Relaxed crystal structures

Ho2O2(CN2) (P-3m1), relaxed in r2SCAN:
{"group": "P-3m1", "cell": {"a": 3.68, "c": 8.137}, "sites": [["Ho", "2d", "1/3", "2/3", 0.3234], ["C", "1a", 0, 0, 0], ["O", "2d", "1/3", "2/3", 0.6026], ["N", "2c", 0, 0, 0.1507]]}

HoB2C2 (P4/mbm), relaxed in r2SCAN:
{"group": "P4/mbm", "cell": {"a": 5.327, "c": 3.528}, "sites": [["Ho", "2a", 0, 0, 0], ["B", "4h", 0.3635, 0.8635, 0.5], ["C", "4h", 0.1621, 0.6621, 0.5]]}

Ho2Mo2C3 (C2/m), relaxed in r2SCAN:
{"group": "C2/m", "cell": {"a": 11.258, "b": 3.381, "c": 5.663, "beta": 107.9}, "sites": [["Ho", "4i", 0.3863, 0, 0.1798], ["Mo", "4i", 0.1501, 0, 0.3744], ["C", "4i", 0.2723, 0, 0.7429], ["C", "2c", 0, 0, 0.5]]}

Ho2BeO3(CO3) (R32), relaxed in r2SCAN:
{"group": "R32", "cell": {"a": 5.057, "c": 16.477}, "sites": [["Ho", "6c", 0, 0, 0.2608], ["Be", "3a", 0, 0, 0], ["C", "3b", 0, 0, 0.5], ["O", "9d", 0.3023, 0, 0], ["O", "9e", 0.7448, 0, 0.5]]}

HoCO2N (Cc), relaxed in r2SCAN:
{"group": "Cc", "cell": {"a": 8.947, "b": 4.544, "c": 6.124, "beta": 113.44}, "sites": [["Ho", "4a", 0, 0.2841, 0], ["C", "4a", 0.7739, 0.282, 0.274], ["O", "4a", 0.742, 0.567, 0.231], ["O", "4a", 0.653, 0.125, 0.2842], ["N", "4a", 0.9194, 0.1857, 0.3143]]}

HoTa4C5 (I4/m), relaxed in r2SCAN:
{"group": "I4/m", "cell": {"a": 7.18, "c": 4.559}, "sites": [["Ho", "2a", 0, 0, 0], ["Ta", "8h", 0.1995, 0.3976, 0], ["C", "2b", 0, 0, 0.5], ["C", "8h", 0.3114, 0.1017, 0]]}

HoAl3SiC4 (P3m1), relaxed in r2SCAN:
{"group": "P3m1", "cell": {"a": 3.339, "c": 11.117}, "sites": [["Ho", "1a", 0, 0, 0], ["C", "1b", "1/3", "2/3", 0.1318], ["Al", "1c", "2/3", "1/3", 0.2069], ["C", "1c", "2/3", "1/3", 0.3888], ["Si", "1b", "1/3", "2/3", 0.4345], ["C", "1b", "1/3", "2/3", 0.6049], ["Al", "1c", "2/3", "1/3", 0.6218], ["Al", "1b", "1/3", "2/3", 0.7888], ["C", "1c", "2/3", "1/3", 0.8407]]}

Ho3AlC (Pm-3m), relaxed in r2SCAN:
{"group": "Pm-3m", "cell": {"a": 4.839}, "sites": [["Al", "1a", 0, 0, 0], ["C", "1b", 0.5, 0.5, 0.5], ["Ho", "3c", 0, 0.5, 0.5]]}

Ho3GaC (Pm-3m), relaxed in r2SCAN:
{"group": "Pm-3m", "cell": {"a": 4.807}, "sites": [["Ga", "1a", 0, 0, 0], ["C", "1b", 0.5, 0.5, 0.5], ["Ho", "3c", 0, 0.5, 0.5]]}

HoHf3TaC5 (R3m), relaxed in r2SCAN:
{"group": "R3m", "cell": {"a": 3.286, "c": 40.795}, "sites": [["Ho", "3a", 0, 0, 0], ["Ta", "3a", 0, 0, 0.4017], ["Hf", "3a", 0, 0, 0.8002], ["Hf", "3a", 0, 0, 0.1993], ["Hf", "3a", 0, 0, 0.5984], ["C", "3a", 0, 0, 0.7068], ["C", "3a", 0, 0, 0.1], ["C", "3a", 0, 0, 0.4989], ["C", "3a", 0, 0, 0.8978], ["C", "3a", 0, 0, 0.2963]]}

LiHo(CO3)2 (R-3), relaxed in r2SCAN:
{"group": "R-3", "cell": {"a": 4.814, "c": 15.75}, "sites": [["Ho", "3a", 0, 0, 0], ["Li", "3b", 0, 0, 0.5], ["C", "6c", 0, 0, 0.2477], ["O", "18f", 0.2595, -0.0144, 0.2486]]}
